Relaxed structures: In0.375Ga0.625As0.875Sb0.125/Al0.375Ga0.625As0.5625Sb0.4375 on InP(001)

Each layer is strained to the substrate's lattice, and an alloy is one quasirandom cell.

A superlattice of the two layers (Al9As36Ga30In9Sb12), relaxed in r2SCAN:
96
Lattice="8.3226 0 0 0 8.3226 0 0 0 35.11" pbc="T T T"
In 0.008 0.092 0.795
In 4.154 0.106 0.771
In 0.032 4.079 0.823
Ga 4.134 4.063 0.768
As 6.127 4.115 2.228
As 6.234 0.045 2.349
As 2.202 4.113 2.313
As 2.09 0.042 2.398
Ga 6.203 6.21 3.585
Ga 6.204 2.117 3.698
Ga 2.125 6.215 3.664
Ga 2.122 2.107 3.779
As 8.288 6.145 4.929
As 8.285 2.185 5.049
As 4.204 6.24 5.051
As 4.206 2.077 5.167
Ga 8.222 4.212 6.448
Ga 4.249 4.203 6.48
Ga 4.254 8.275 6.492
In 8.239 8.284 6.476
Sb 2.067 4.239 7.937
As 6.24 4.256 7.927
As 6.142 8.221 8.045
Sb 2.183 8.24 8.068
In 6.2 2.113 9.478
Ga 6.203 6.2 9.472
In 2.115 2.126 9.695
Ga 2.11 6.189 9.652
As 8.277 6.234 10.883
As 4.201 6.125 11.01
As 8.258 2.072 11.087
As 4.224 2.193 11.209
Ga 4.201 4.211 12.599
In 8.283 4.213 12.559
In 4.186 8.268 12.57
In 8.294 8.256 12.568
As 2.164 4.198 14.01
As 6.157 4.202 14.11
As 2.079 8.292 14.128
As 6.239 8.289 14.185
Ga 2.096 2.123 15.392
Ga 6.226 2.099 15.455
Ga 2.102 6.202 15.475
Ga 6.223 6.229 15.547
As 0.023 2.113 16.782
As 4.138 2.097 16.811
As 0.025 6.207 16.869
As 4.137 6.229 16.901
Al 0.098 0.03 18.146
Ga 4.079 0.036 18.191
Ga 0.012 4.125 18.242
Ga 4.151 4.128 18.247
As 2.074 0.055 19.624
As 2.083 4.123 19.631
As 6.241 4.115 19.623
Sb 6.247 0.028 19.663
Al 2.078 6.246 20.9
Ga 6.241 6.113 21.04
Al 2.091 2.098 21.082
Ga 6.231 2.191 21.18
As 0.037 2.132 22.498
Sb 0.037 6.214 22.549
As 4.127 2.133 22.552
Sb 4.122 6.21 22.551
Al 0 0.145 23.938
Al 4.166 0.118 23.979
Al 0.111 4.036 24.055
Ga 4.053 4.077 24.101
Sb 2.062 0.037 25.556
Sb 6.265 0.056 25.568
As 2.055 4.097 25.559
Sb 6.257 4.111 25.563
Ga 1.997 6.123 26.976
Ga 2.074 2.172 27.099
Ga 6.354 6.239 27.08
Ga 6.244 2.088 27.21
As 0.034 2.104 28.526
As 4.125 2.12 28.513
As 0.047 6.209 28.518
Sb 4.14 6.217 28.502
Al 0.118 0.015 29.865
Ga 4.043 0.113 29.915
Ga 0.007 4.134 29.949
Ga 4.159 4.062 30.015
Sb 6.232 0.037 31.354
As 2.073 0.064 31.383
As 2.069 4.117 31.361
As 6.255 4.102 31.364
Al 2.101 6.237 32.635
Ga 6.216 6.129 32.743
Al 2.074 2.113 32.845
Ga 6.246 2.169 32.92
As 0.024 2.103 34.234
Sb 0.024 6.232 34.218
As 4.137 2.188 34.276
Sb 4.13 6.151 34.298
